Relaxed point defects in PbSnP2S6 (P21)

Each is one defect in a periodic cell, named by the atoms that it adds and removes. Nearby atoms may have rearranged, and its site needn't be the most stable one. Unless it was free, the lattice is the bulk crystal's, which may come from another functional.

One interstitial S atom (P12Pb6S37Sn6, charge +1, atomic moments summing to 0.6 μB), loosely relaxed in r2SCAN:
61
Lattice="6.6479 7.6297 0.01 6.4457 0 9.3994 6.8502 -7.6297 -9.3793" pbc="T T T"
S 7.441 -5.843 -7.017
S 12.745 -1.522 -6.565
P 11.336 -0.077 -6.411
S 7.84 -3.828 -6.083
Pb 12.197 -4.073 -4.698
S 9.265 -2.929 -4.686
Pb 5.295 -3.827 -4.55
S 11.087 0.744 -4.605
Pb 14.771 -0.301 -4.489
Pb 8.104 0.036 -4.487
P 8.725 3.721 -2.988
S 7.379 -5.273 -2.916
P 8.825 -3.888 -2.854
S 7.24 2.33 -2.894
S 12.9 -1.687 -2.683
S 6.312 -1.591 -2.681
S 10.501 -4.483 -1.975
S 10.378 3.07 -2.044
S 2.721 -0.861 -1.86
S 9.369 -0.757 -1.806
S 15.936 -0.808 -1.777
P 14.577 -2.311 -1.726
P 7.979 -2.208 -1.695
P 7.925 5.357 -1.728
S 12.154 -6.931 -0.191
S 5.565 0.776 -0.152
S 12.334 0.846 -0.119
Sn 2.211 1.883 -0.102
S 14.316 -3.155 0.08
S 7.668 -3.013 0.137
Sn 4.642 -1.855 0.138
Sn 8.634 1.995 0.111
Sn 15.225 1.998 0.122
S 7.605 4.583 0.106
Sn 11.351 -1.763 0.224
Sn 17.816 -1.846 0.171
P 11.945 -6.125 1.634
P 5.321 1.572 1.681
P 11.991 1.683 1.69
S 10.56 3.128 1.746
S 10.746 -4.538 1.838
S 3.883 3.005 1.786
S 9.499 -0.556 1.946
S 2.887 -0.715 1.962
S 16.089 -0.643 2.03
S 7.033 2.212 2.564
S 13.685 2.32 2.603
S 5.98 -1.488 2.797
S 12.545 -1.37 2.865
P 4.539 -0.074 2.95
P 11.138 0.076 2.961
S 8.84 4.559 4.537
S 8.805 -3.102 4.572
Pb 11.836 3.77 4.723
Pb 7.94 -0.239 4.845
S 4.215 0.697 4.773
S 10.817 0.843 4.777
P 8.592 3.737 6.366
S 7.192 2.263 6.474
S 12.707 6.027 6.718
S 10.295 3.179 7.279

One interstitial S atom (P12Pb6S37Sn6, charge +3, atomic moments summing to 0.7 μB), loosely relaxed in r2SCAN:
61
Lattice="6.6479 7.6297 0.01 6.4457 0 9.3994 6.8502 -7.6297 -9.3793" pbc="T T T"
S 9.758 -1.033 -7.114
S 7.164 -5.449 -6.738
S 12.929 -1.55 -6.538
P 11.406 -0.187 -6.343
Pb 12.112 -4.032 -4.89
S 9.109 -3.209 -4.712
Pb 14.718 -0.022 -4.74
Pb 5.321 -3.91 -4.509
Pb 8.187 -0.191 -4.534
S 11.156 0.641 -4.544
P 8.726 3.761 -3.034
P 8.675 -3.994 -2.935
S 7.341 2.295 -2.947
S 13.872 2.244 -2.798
S 6.232 -1.625 -2.696
S 12.901 -1.61 -2.643
S 10.416 3.2 -2.079
S 10.292 -4.654 -1.847
P 7.897 -2.262 -1.757
S 9.325 -0.855 -1.822
S 2.63 -0.764 -1.807
P 7.884 5.383 -1.765
P 14.461 -2.399 -1.709
S 15.985 -0.811 -1.561
S 11.819 0.832 -0.214
Sn 1.882 1.853 -0.155
S 12.3 -6.943 -0.121
S 5.648 0.752 -0.127
S 14.99 0.044 -0.023
S 14.169 -3.171 0.117
S 7.519 -3.044 0.127
Sn 4.439 -1.715 0.065
Sn 9.005 1.762 0.085
S 7.604 4.54 0.072
Sn 11.31 -1.808 0.212
Sn 15.464 2.479 0.184
Sn 5.019 5.407 0.283
P 12.004 -6.196 1.703
P 5.378 1.587 1.681
P 11.953 1.61 1.657
S 10.573 -4.691 1.85
S 3.979 3.081 1.755
S 10.631 3.115 1.868
S 2.82 -0.598 2.01
S 9.477 -0.584 2.015
S 13.837 2.034 2.321
S 7.067 2.215 2.62
S 12.564 -1.49 2.789
S 5.913 -1.456 2.885
P 4.508 -0.007 2.982
P 11.185 -0.016 2.993
S 8.848 -3.039 4.543
Pb 7.933 -0.189 4.684
S 8.97 4.675 4.657
S 10.918 0.72 4.818
S 4.158 0.79 4.798
Pb 11.833 3.76 4.834
P 8.636 3.746 6.403
S 7.202 2.312 6.482
S 12.663 6.039 6.704
S 10.276 3.134 7.396

One interstitial S atom (P12Pb6S37Sn6, charge -1, atomic moments summing to 0.7 μB), loosely relaxed in r2SCAN:
61
Lattice="6.6479 7.6297 0.01 6.4457 0 9.3994 6.8502 -7.6297 -9.3793" pbc="T T T"
Sn 11.721 -1.906 -9.29
S 7.298 -5.466 -6.733
S 12.87 -1.524 -6.542
P 11.452 -0.08 -6.406
Pb 5.335 -4.087 -4.803
S 9.006 -3.092 -4.803
Pb 14.808 -0.242 -4.66
Pb 12.099 -3.949 -4.557
S 11.126 0.666 -4.568
Pb 8.145 -0.254 -4.527
P 8.757 -3.888 -2.962
P 8.746 3.751 -3.031
S 7.321 2.311 -2.931
S 12.978 -1.669 -2.77
S 14.047 2.241 -2.81
S 6.238 -1.621 -2.69
S 10.493 -4.448 -2.079
S 10.411 3.14 -2.085
S 16.251 -0.883 -1.875
S 2.736 -0.83 -1.882
S 9.322 -0.796 -1.851
P 7.909 -2.248 -1.715
P 7.968 5.379 -1.74
P 14.567 -2.107 -1.513
Sn 15.656 1.31 -0.304
S 12.264 -6.847 -0.107
S 5.636 0.783 -0.108
S 11.643 1.014 -0.106
Sn 2.342 1.836 -0.058
Sn 8.889 1.923 0.034
S 14.405 -3.396 0.135
S 7.59 -3.026 0.087
Sn 4.914 -1.871 0.149
S 13.86 -0.808 0.117
S 7.657 4.587 0.082
Sn 11.299 -1.737 0.225
P 5.395 1.597 1.737
P 12.046 -6.047 1.751
P 11.813 1.714 1.805
S 3.967 3.045 1.757
S 10.625 -4.637 1.865
S 10.439 3.203 1.932
S 16.229 -0.682 2.02
S 2.871 -0.649 1.998
S 9.331 -0.566 2.104
S 13.582 2.2 2.545
S 7.054 2.249 2.653
S 5.957 -1.489 2.825
S 12.396 -1.415 2.96
P 4.535 -0.045 2.964
P 11.001 0.053 3.058
S 8.864 -3.051 4.551
S 8.948 4.625 4.642
S 4.256 0.724 4.788
Pb 11.842 3.697 4.76
Pb 7.908 -0.106 4.861
S 10.727 0.858 4.876
S 7.188 2.38 6.502
P 8.579 3.886 6.495
S 12.697 6.006 6.762
S 10.278 3.171 7.379

One interstitial S atom (P12Pb6S37Sn6, charge -3, atomic moments summing to 0.6 μB), relaxed in r2SCAN:
61
Lattice="6.6479 7.6297 0.01 6.4457 0 9.3994 6.8502 -7.6297 -9.3793" pbc="T T T"
P 5.693 -6.116 -7.557
S 7.378 -5.551 -6.598
S 12.989 -1.571 -6.428
P 11.544 -0.17 -6.345
Pb 5.352 -4.111 -4.856
S 8.97 -3.071 -4.803
Pb 12.086 -3.93 -4.558
Pb 14.774 -0.253 -4.456
Pb 8.219 -0.243 -4.548
S 11.221 0.644 -4.52
P 8.736 3.726 -3.071
S 7.295 2.307 -2.974
P 8.79 -3.814 -2.93
S 7.422 -5.323 -2.74
S 6.253 -1.576 -2.732
S 13.013 -1.703 -2.624
S 10.548 -4.32 -2.102
S 10.391 3.088 -2.128
S 2.75 -0.845 -1.938
S 9.329 -0.732 -1.887
S 16.448 -0.515 -1.948
P 7.994 5.354 -1.763
P 7.906 -2.164 -1.713
P 14.554 -2.25 -1.289
Sn 15.502 1.336 -0.43
Sn 18.017 -1.716 -0.201
S 5.607 0.775 -0.137
S 11.581 1.033 -0.095
S 12.431 -6.852 -0.025
S 13.846 -3.756 0.027
Sn 2.202 1.81 -0.028
Sn 8.909 1.851 0.014
S 7.566 -2.897 0.094
Sn 4.814 -1.83 0.131
S 7.696 4.583 0.05
Sn 11.649 -1.8 0.159
S 14.057 -0.785 0.236
P 5.332 1.624 1.69
S 3.905 3.055 1.744
P 11.762 1.728 1.8
S 10.727 -4.691 1.953
S 2.864 -0.68 1.992
S 10.38 3.202 1.967
S 16.31 -0.715 2.095
S 9.28 -0.544 2.124
S 13.527 2.226 2.55
S 6.998 2.263 2.612
S 5.937 -1.469 2.799
P 4.514 -0.019 2.935
S 12.372 -1.393 2.985
P 10.96 0.058 3.041
S 8.871 -3.096 4.507
Pb 11.798 3.681 4.728
S 8.97 4.664 4.707
Pb 7.905 -0.099 4.75
S 4.261 0.748 4.752
S 10.71 0.87 4.873
S 7.219 2.258 6.342
P 8.544 3.831 6.523
S 12.718 6.003 6.745
S 10.248 3.139 7.403

Pb in place of one P atom (P11Pb7S36Sn6, charge +1), relaxed in r2SCAN:
60
Lattice="6.6479 7.6297 0.01 6.4457 0 9.3994 6.8502 -7.6297 -9.3793" pbc="T T T"
S 7.382 -5.448 -6.809
S 12.96 -1.517 -6.598
P 11.516 -0.09 -6.381
Pb 12.331 -4.024 -4.885
S 9.221 -3.131 -4.788
Pb 5.392 -3.563 -4.67
Pb 14.56 -0.202 -4.606
S 11.342 0.652 -4.551
Pb 8.173 -0.303 -4.262
P 8.997 -4.153 -3.143
P 8.773 3.826 -3.079
S 6.104 -1.483 -2.992
S 7.371 2.35 -2.927
S 7.339 -5.082 -2.709
S 12.961 -1.624 -2.564
S 10.45 3.224 -2.102
S 10.463 -4.351 -1.869
S 2.672 -0.725 -1.903
S 16.057 -0.83 -1.787
P 7.926 5.463 -1.832
S 9.368 -0.633 -1.705
P 14.647 -2.283 -1.641
Pb 7.103 -1.706 -0.607
Sn 8.781 1.688 -0.414
S 5.69 0.831 -0.205
S 12.175 0.96 -0.159
S 12.326 -6.86 -0.131
Sn 11.273 -1.61 -0.103
Sn 17.903 -1.786 0.026
S 7.855 4.643 0.034
Sn 10.455 5.438 0.15
S 14.367 -3.059 0.197
Sn 15.606 1.799 0.174
Sn 1.987 1.956 0.189
S 14.099 3.678 1.298
P 12.099 -6.077 1.727
P 5.415 1.562 1.661
P 11.824 1.637 1.693
S 4.019 3.041 1.737
S 10.695 -4.629 1.795
S 10.459 3.083 1.909
S 9.45 -0.679 1.961
S 16.284 -0.706 2.064
S 2.792 -0.581 2.066
S 7.096 2.183 2.609
S 13.62 2.193 2.655
S 12.604 -1.352 2.838
S 5.914 -1.516 2.859
P 4.552 -0.035 2.95
P 11.089 -0.021 2.955
S 8.898 -3.041 4.484
S 8.787 4.594 4.613
Pb 7.828 -0.101 4.657
S 4.235 0.811 4.742
S 10.682 0.84 4.712
Pb 11.632 3.74 4.77
P 8.563 3.723 6.441
S 7.128 2.303 6.512
S 12.636 6.012 6.723
S 10.274 3.129 7.3

Pb in place of one P atom (P11Pb7S36Sn6, charge +3), loosely relaxed in r2SCAN:
60
Lattice="6.6479 7.6297 0.01 6.4457 0 9.3994 6.8502 -7.6297 -9.3793" pbc="T T T"
S 7.367 -5.529 -6.826
S 12.901 -1.605 -6.63
P 11.492 -0.156 -6.478
Pb 5.498 -4.132 -5.026
Pb 12.138 -4.035 -4.956
S 9.179 -3.05 -4.704
Pb 14.672 -0.219 -4.586
S 11.27 0.621 -4.634
Pb 8.4 -0.342 -4.481
P 8.801 3.828 -3.232
P 8.229 -3.481 -2.956
S 7.444 2.348 -3.045
S 7.366 -5.304 -2.903
S 6.733 -2.047 -2.782
S 12.874 -1.689 -2.587
S 10.579 3.387 -2.27
S 16.022 -0.897 -1.893
P 7.939 5.34 -1.854
P 14.6 -2.324 -1.768
S 2.596 -0.754 -1.778
S 9.514 -3.325 -1.366
S 9.453 0.021 -1.394
Sn 9.193 2.217 -0.583
S 12.375 -6.971 -0.185
S 5.38 0.707 -0.241
Sn 15.6 1.931 -0.171
Pb 7.548 -1.377 -0.121
Sn 17.78 -1.868 0.027
S 12.606 0.697 -0.043
Sn 1.936 1.891 -0.024
S 7.799 4.311 -0.029
S 14.402 -3.066 0.132
Sn 4.11 -1.831 0.128
Sn 11.821 -1.899 0.219
S 14.11 3.547 1.205
P 12.116 -6.167 1.641
P 5.269 1.519 1.626
S 10.373 2.744 1.561
S 10.734 -4.685 1.708
P 11.932 1.411 1.683
S 3.898 3 1.748
S 2.74 -0.663 2.031
S 16.218 -0.692 2.002
S 9.584 -0.835 2.17
S 7.023 2.083 2.451
S 13.455 2.396 2.751
S 5.867 -1.538 2.867
S 12.772 -1.507 2.892
P 4.466 -0.069 2.959
P 11.248 -0.17 3.081
S 8.933 -2.982 4.398
Pb 7.924 -0.079 4.518
S 8.767 4.462 4.531
S 4.142 0.739 4.751
S 10.971 0.676 4.859
Pb 11.665 3.828 4.976
P 8.484 3.644 6.356
S 7.049 2.238 6.487
S 12.666 5.987 6.74
S 10.17 3.062 7.315

Pb in place of one P atom (P11Pb7S36Sn6, charge -1), loosely relaxed in r2SCAN:
60
Lattice="6.6479 7.6297 0.01 6.4457 0 9.3994 6.8502 -7.6297 -9.3793" pbc="T T T"
S 7.378 -5.459 -6.796
S 12.93 -1.571 -6.564
P 11.525 -0.134 -6.372
Pb 12.009 -4.028 -4.691
S 9.102 -3.039 -4.68
S 11.291 0.614 -4.556
Pb 5.494 -3.677 -4.544
Pb 8.154 -0.396 -4.459
Pb 14.653 0.001 -4.534
P 8.769 3.862 -3.063
S 6.054 -1.418 -3.013
S 7.342 -5.305 -2.885
S 7.373 2.4 -2.876
P 8.704 -3.753 -2.779
S 12.971 -1.621 -2.569
S 10.457 3.249 -2.106
S 10.455 -4.453 -1.96
S 2.697 -0.676 -1.907
S 16.076 -0.868 -1.793
S 9.451 -0.465 -1.8
P 7.953 5.503 -1.813
P 14.663 -2.306 -1.66
Pb 7.47 -2.089 -0.977
Sn 8.636 1.682 -0.414
Sn 11.268 -1.62 -0.226
S 12.214 0.965 -0.174
S 12.32 -6.896 -0.105
S 5.717 0.806 -0.094
Sn 3.963 -2.119 0.077
Sn 17.946 -1.818 0.117
Sn 15.663 1.833 0.064
S 7.906 4.703 0.057
S 14.367 -3.076 0.183
Sn 2.025 1.967 0.17
S 14.083 3.686 1.248
P 5.409 1.597 1.717
P 11.859 1.632 1.673
P 12.094 -6.103 1.75
S 10.702 -4.646 1.827
S 3.957 3.039 1.807
S 10.511 3.092 1.884
S 16.289 -0.711 2.038
S 2.807 -0.613 2.045
S 9.424 -0.637 1.961
S 13.643 2.184 2.65
S 7.027 2.252 2.723
S 12.575 -1.388 2.806
S 5.897 -1.49 2.888
P 11.1 -0.023 2.92
P 4.52 -0.02 2.966
S 8.872 -3.035 4.491
Pb 7.866 -0.097 4.595
S 8.85 4.557 4.627
S 10.729 0.834 4.696
Pb 11.619 3.716 4.716
S 4.155 0.804 4.772
P 8.559 3.687 6.425
S 7.099 2.297 6.511
S 12.664 6.053 6.752
S 10.248 3.065 7.321

Pb in place of one P atom (P11Pb7S36Sn6, charge -3), relaxed in r2SCAN:
60
Lattice="6.6479 7.6297 0.01 6.4457 0 9.3994 6.8502 -7.6297 -9.3793" pbc="T T T"
P 12.212 1.445 -7.472
S 7.29 -5.444 -6.617
S 12.831 -1.429 -6.58
P 11.056 -0.349 -6.283
S 9.958 -1.977 -5.304
Pb 12.291 -3.71 -5.058
S 10.885 0.896 -4.655
Pb 5.362 -4.124 -4.545
Pb 8.005 -0.05 -4.496
Pb 14.552 -0.002 -4.4
Pb 9.041 -4.165 -3.663
P 8.703 3.826 -2.946
S 7.251 2.425 -2.829
S 13.674 2.01 -2.744
S 12.797 -1.752 -2.584
S 6.251 -1.591 -2.566
S 10.386 3.149 -2.056
S 9.416 -0.787 -1.855
P 8.031 -2.321 -1.833
S 15.894 -0.872 -1.783
P 14.521 -2.344 -1.677
S 2.725 -0.748 -1.749
S 10.644 -4.684 -1.623
P 7.92 5.443 -1.644
Sn 11.199 -2.564 -0.219
S 5.628 0.721 -0.106
Sn 15.333 2.106 -0.072
Sn 4.624 -1.788 -0.023
S 11.982 0.926 -0.013
Sn 9.221 1.415 0.045
Sn 1.866 1.814 -0.037
S 12.563 -6.902 0.052
S 14.166 -3.17 0.146
S 7.808 -2.944 0.116
Sn 18.082 -1.754 0.068
S 7.619 4.615 0.125
S 16.217 -0.337 1.506
P 5.324 1.525 1.732
S 10.668 -4.607 1.811
S 3.973 3.017 1.841
S 2.84 -0.733 1.94
P 11.921 1.656 1.858
S 10.46 3.041 2.011
S 9.492 -0.648 2.163
S 7.049 2.105 2.617
S 13.624 2.276 2.72
S 5.918 -1.521 2.905
S 12.637 -1.455 2.966
P 4.454 -0.108 2.975
P 11.211 -0.054 3.083
S 8.85 -3.003 4.627
Pb 7.895 -0.153 4.637
S 8.693 4.466 4.629
S 4.105 0.658 4.787
Pb 11.73 3.615 4.786
S 10.872 0.728 4.922
P 8.519 3.661 6.456
S 7.154 2.195 6.631
S 12.724 6.123 6.774
S 10.248 3.175 7.368

Pb in place of one P atom (P11Pb7S36Sn6, charge +2, atomic moments summing to 0.7 μB), loosely relaxed in r2SCAN:
60
Lattice="6.6479 7.6297 0.01 6.4457 0 9.3994 6.8502 -7.6297 -9.3793" pbc="T T T"
S 7.354 -5.523 -6.826
S 12.892 -1.587 -6.616
P 11.469 -0.148 -6.483
Pb 5.418 -4.082 -5.05
Pb 12.101 -4.023 -4.955
S 9.157 -3.049 -4.727
S 11.21 0.641 -4.652
Pb 14.768 -0.163 -4.627
Pb 8.375 -0.362 -4.353
P 8.792 3.85 -3.114
S 7.348 -5.374 -2.998
P 8.237 -3.571 -2.986
S 7.386 2.396 -2.897
S 6.708 -2.17 -2.755
S 12.896 -1.636 -2.599
S 10.492 3.286 -2.119
S 16.05 -0.909 -1.898
S 2.715 -0.698 -1.889
P 7.96 5.484 -1.855
P 14.606 -2.31 -1.753
S 9.548 -0.25 -1.562
S 9.561 -3.534 -1.426
Sn 8.901 1.985 -0.519
S 12.354 -6.958 -0.199
S 5.565 0.76 -0.231
Pb 7.545 -1.456 -0.148
S 12.548 0.83 -0.064
Sn 15.578 1.837 -0.09
Sn 1.947 1.941 -0.074
Sn 17.849 -1.858 0.037
Sn 11.636 -1.703 -0.028
S 7.904 4.633 0.008
S 14.354 -3.068 0.118
Sn 3.93 -2.053 0.115
S 14.182 3.534 1.27
P 12.113 -6.162 1.638
P 5.347 1.536 1.625
S 10.742 -4.676 1.667
P 11.905 1.484 1.71
S 10.371 2.796 1.677
S 3.932 2.992 1.719
S 16.218 -0.732 1.99
S 2.779 -0.645 2.044
S 9.565 -0.783 2.167
S 7.024 2.16 2.566
S 13.515 2.343 2.786
S 5.925 -1.529 2.887
S 12.762 -1.503 2.853
P 4.523 -0.062 2.935
P 11.272 -0.165 3.053
S 8.918 -3.047 4.461
S 8.782 4.47 4.535
Pb 7.98 -0.076 4.554
S 4.156 0.749 4.732
S 11.006 0.675 4.852
Pb 11.646 3.789 4.901
P 8.484 3.662 6.36
S 7.048 2.255 6.492
S 12.679 6.05 6.697
S 10.17 3.071 7.312

Pb in place of one P atom (P11Pb7S36Sn6, charge +4, atomic moments summing to 0.7 μB), loosely relaxed in r2SCAN:
60
Lattice="6.6479 7.6297 0.01 6.4457 0 9.3994 6.8502 -7.6297 -9.3793" pbc="T T T"
S 7.364 -5.506 -6.818
S 12.865 -1.59 -6.631
P 11.462 -0.123 -6.494
Pb 5.373 -4.083 -5.153
Pb 12.069 -4.053 -4.965
S 9.124 -3.12 -4.693
Pb 14.65 -0.168 -4.674
S 11.235 0.649 -4.652
Pb 8.412 -0.368 -4.356
P 8.823 3.842 -3.212
S 7.462 2.357 -2.962
P 8.232 -3.545 -2.924
S 13.997 2.246 -2.807
S 6.745 -2.121 -2.705
S 12.903 -1.602 -2.575
S 10.595 3.376 -2.268
P 7.968 5.387 -1.857
S 16.047 -0.763 -1.81
S 2.658 -0.732 -1.803
P 14.61 -2.221 -1.739
S 9.558 -3.533 -1.351
S 9.463 -0.03 -1.405
Sn 9.112 2.194 -0.669
Sn 15.256 1.792 -0.399
S 12.4 -6.958 -0.196
S 5.481 0.705 -0.221
Pb 7.559 -1.385 -0.078
S 12.575 0.617 -0.066
Sn 1.921 1.883 -0.112
S 7.866 4.387 -0.016
S 14.427 -3.026 0.143
Sn 4.082 -1.877 0.132
Sn 17.86 -1.867 0.099
Sn 11.846 -2.064 0.28
S 14.109 3.458 1.19
S 10.316 2.68 1.506
P 12.125 -6.146 1.628
P 11.87 1.365 1.646
P 5.312 1.532 1.639
S 10.728 -4.682 1.65
S 3.923 2.995 1.737
S 16.206 -0.668 1.958
S 2.757 -0.637 2.023
S 9.561 -0.894 2.197
S 7.041 2.121 2.504
S 13.422 2.333 2.71
S 5.884 -1.532 2.889
S 12.774 -1.522 2.894
P 4.486 -0.056 2.958
P 11.229 -0.201 3.077
S 8.893 -3.007 4.391
Pb 7.933 -0.032 4.511
S 8.865 4.561 4.555
S 4.154 0.741 4.757
S 10.986 0.677 4.839
Pb 11.682 3.904 4.99
P 8.553 3.753 6.383
S 7.109 2.353 6.522
S 12.7 6.039 6.734
S 10.222 3.141 7.347

Pb in place of one P atom (P11Pb7S36Sn6, charge -2, atomic moments summing to 0.7 μB), loosely relaxed in r2SCAN:
60
Lattice="6.6479 7.6297 0.01 6.4457 0 9.3994 6.8502 -7.6297 -9.3793" pbc="T T T"
S 7.367 -5.483 -6.794
S 12.93 -1.584 -6.541
P 11.517 -0.149 -6.386
Pb 11.973 -4.033 -4.662
S 9.092 -3.048 -4.735
Pb 5.484 -3.764 -4.627
Pb 8.029 -0.376 -4.643
S 11.297 0.618 -4.573
Pb 14.6 -0.002 -4.534
S 5.93 -1.415 -3.194
P 8.785 3.845 -3.034
S 7.352 -5.27 -2.871
P 8.671 -3.669 -2.813
S 7.407 2.374 -2.831
S 12.984 -1.629 -2.559
S 10.49 3.251 -2.082
S 10.422 -4.353 -1.954
S 2.711 -0.695 -1.87
S 16.074 -0.875 -1.755
S 9.569 -0.426 -1.846
P 7.978 5.481 -1.77
P 14.669 -2.322 -1.651
Pb 7.414 -1.873 -1.109
Sn 8.832 1.667 -0.393
Sn 11.227 -1.648 -0.204
S 12.348 -6.932 -0.108
S 5.684 0.835 -0.057
S 12.275 0.947 -0.089
Sn 15.526 1.997 0.016
Sn 17.932 -1.825 0.086
S 7.93 4.679 0.1
S 14.353 -3.113 0.182
Sn 3.981 -2.159 0.167
Sn 2.069 1.953 0.156
S 7.593 -3.593 0.781
P 12.084 -6.122 1.733
S 10.702 -4.662 1.806
P 5.396 1.593 1.759
P 11.979 1.636 1.775
S 9.395 -0.629 1.925
S 3.935 3.025 1.872
S 10.556 3.078 1.908
S 16.285 -0.728 2.032
S 2.804 -0.625 2.093
S 12.493 -1.438 2.798
S 7.01 2.245 2.771
S 5.897 -1.512 2.895
P 11.049 -0.014 2.904
S 13.597 2.048 2.901
P 4.526 -0.041 3.006
S 8.884 -3.044 4.523
Pb 11.708 3.607 4.645
S 8.876 4.552 4.643
Pb 7.83 -0.097 4.653
S 10.618 0.825 4.687
S 4.172 0.77 4.82
P 8.578 3.681 6.428
S 7.109 2.291 6.526
S 12.679 6.002 6.797
S 10.245 3.045 7.354

Pb in place of one P atom (P11Pb7S36Sn6, charge -4, atomic moments summing to 0.5 μB), loosely relaxed in r2SCAN:
60
Lattice="6.6479 7.6297 0.01 6.4457 0 9.3994 6.8502 -7.6297 -9.3793" pbc="T T T"
P 12.211 1.449 -7.474
S 7.329 -5.457 -6.679
S 12.842 -1.485 -6.59
P 11.043 -0.336 -6.288
S 9.89 -1.958 -5.323
Pb 12.302 -3.706 -5.031
S 10.907 0.934 -4.648
Pb 5.391 -4.108 -4.498
Pb 8.066 -0.054 -4.54
Pb 14.499 -0.005 -4.432
Pb 9.024 -4.155 -3.741
P 8.699 3.826 -2.928
S 7.258 2.422 -2.822
S 13.672 2.002 -2.75
S 12.803 -1.76 -2.593
S 6.187 -1.622 -2.515
S 10.374 3.161 -2.011
P 8.012 -2.329 -1.851
S 9.385 -0.778 -1.874
S 15.896 -0.871 -1.803
S 10.643 -4.653 -1.652
P 14.532 -2.346 -1.683
S 2.73 -0.75 -1.735
P 7.923 5.449 -1.636
Sn 11.147 -2.567 -0.222
Sn 4.659 -1.824 -0.085
S 5.637 0.705 -0.106
Sn 15.345 2.102 -0.111
S 12.543 -6.905 0.045
S 11.971 0.925 -0.015
Sn 9.211 1.435 0.046
S 14.173 -3.163 0.148
S 7.839 -2.94 0.117
Sn 18.064 -1.746 0.126
Sn 1.864 1.831 0.087
S 7.609 4.62 0.13
S 16.184 -0.318 1.487
P 5.339 1.502 1.734
S 10.679 -4.6 1.809
S 3.988 3.003 1.845
P 11.92 1.657 1.856
S 2.838 -0.729 1.96
S 10.461 3.046 2.005
S 9.491 -0.646 2.17
S 7.062 2.086 2.612
S 13.631 2.275 2.696
S 5.925 -1.532 2.916
S 12.631 -1.451 2.978
P 4.457 -0.121 2.981
P 11.209 -0.049 3.087
S 8.865 -3.006 4.645
S 8.725 4.464 4.636
Pb 7.891 -0.16 4.656
S 4.125 0.654 4.789
Pb 11.729 3.631 4.811
S 10.861 0.742 4.92
P 8.53 3.649 6.459
S 7.15 2.199 6.616
S 12.736 6.132 6.769
S 10.259 3.169 7.367

Pb in place of one S atom (P12Pb7S35Sn6, charge +2), loosely relaxed in r2SCAN:
60
Lattice="6.6479 7.6297 0.01 6.4457 0 9.3994 6.8502 -7.6297 -9.3793" pbc="T T T"
S 7.19 -5.512 -6.701
S 12.723 -1.505 -6.503
P 11.147 -0.152 -6.475
Pb 12.036 -3.954 -4.882
S 9.157 -2.972 -4.797
Pb 14.676 -0.194 -4.783
Pb 5.352 -4.166 -4.694
S 11.021 0.742 -4.609
Pb 8.165 0.064 -4.249
P 8.83 -3.771 -3.001
P 8.83 3.78 -2.921
S 7.46 -5.257 -2.828
S 12.949 -1.595 -2.731
S 7.337 2.399 -2.715
S 6.271 -1.599 -2.54
S 10.525 -4.336 -1.998
S 10.473 3.135 -1.945
P 14.549 -2.302 -1.762
P 7.984 -2.191 -1.682
S 2.78 -0.745 -1.749
S 9.365 -0.708 -1.718
P 8.031 5.42 -1.66
S 15.985 -0.873 -1.572
Sn 15.536 2.218 -0.252
S 12.268 -6.889 -0.096
S 5.688 0.76 -0.072
Sn 1.946 1.813 -0.136
S 14.075 -3.19 0.043
S 12.396 0.613 -0.031
Sn 8.598 1.955 -0.025
Sn 4.652 -1.793 0.056
S 7.839 -3.028 0.182
Sn 11.068 -2.004 0.223
S 7.71 4.623 0.184
Pb 14.739 -0.595 1.219
P 11.949 -6.156 1.764
S 10.579 -4.623 1.818
P 12.088 1.538 1.765
P 5.352 1.558 1.758
S 3.928 2.985 1.823
S 10.706 2.993 1.799
S 2.897 -0.691 2.037
S 9.52 -0.631 2.099
S 13.816 2.097 2.66
S 7.065 2.208 2.657
S 5.992 -1.512 2.917
S 12.591 -1.567 2.962
P 4.553 -0.074 3.042
P 11.222 -0.053 3.046
S 8.9 -3.081 4.646
Pb 7.914 -0.089 4.64
Pb 11.774 3.646 4.585
S 8.975 4.528 4.618
S 4.255 0.709 4.851
S 10.925 0.74 4.859
P 8.625 3.713 6.431
S 7.204 2.277 6.537
S 12.747 6.034 6.857
S 10.267 3.125 7.455
Sn 11.439 5.564 9.214

Pb in place of one S atom (P12Pb7S35Sn6, charge +4), loosely relaxed in r2SCAN:
60
Lattice="6.6479 7.6297 0.01 6.4457 0 9.3994 6.8502 -7.6297 -9.3793" pbc="T T T"
S 12.5 -1.34 -6.674
P 11.231 0.248 -6.568
Pb 8.827 -5.297 -6.145
Pb 12.365 -3.881 -4.987
S 10.84 -6.684 -4.677
S 10.859 0.924 -4.711
Pb 5.061 -3.699 -4.475
S 9.448 -3.142 -4.417
Pb 14.568 -0.543 -4.396
Pb 8.077 -0.038 -4.251
S 7.126 -5.343 -3.286
P 8.664 3.737 -2.951
P 8.617 -4.092 -2.796
S 7.221 2.318 -2.793
S 12.773 -1.855 -2.666
S 6.172 -1.679 -2.53
S 10.368 3.146 -2.053
S 2.685 -0.829 -1.865
S 15.821 -0.841 -1.864
P 14.512 -2.384 -1.734
S 9.273 -0.928 -1.739
P 7.854 5.372 -1.692
S 9.995 -5.026 -1.617
P 7.86 -2.341 -1.602
S 5.61 0.695 -0.172
S 12.358 -6.719 -0.147
Sn 18.009 -1.673 -0.095
S 12.978 0.983 -0.053
Sn 4.509 -1.858 0.016
S 14.259 -3.191 0.092
Sn 8.605 1.874 0.126
S 7.598 4.591 0.146
S 7.51 -3.068 0.284
Sn 11.609 -2.109 0.29
Sn 15.237 2.178 0.585
S 16.049 -0.176 1.629
P 5.358 1.505 1.645
P 12.158 -5.832 1.714
S 10.654 -4.379 1.734
P 12.179 1.63 1.731
S 10.678 2.982 1.719
S 4.119 3.139 1.675
S 9.634 -0.665 1.934
S 2.725 -0.583 2.008
S 7.116 2.048 2.535
S 12.733 -1.542 2.766
S 13.747 2.324 2.841
P 11.311 -0.089 2.902
S 5.803 -1.482 2.997
P 4.416 -0.032 2.957
S 8.723 4.451 4.508
S 8.691 -3.108 4.58
Pb 8.039 -0.241 4.57
S 11.016 0.634 4.747
Pb 11.745 3.642 4.766
P 8.547 3.657 6.368
S 7.148 2.166 6.452
S 12.651 6.066 6.765
S 10.235 3.075 7.27
Sn 8.258 1.548 8.853
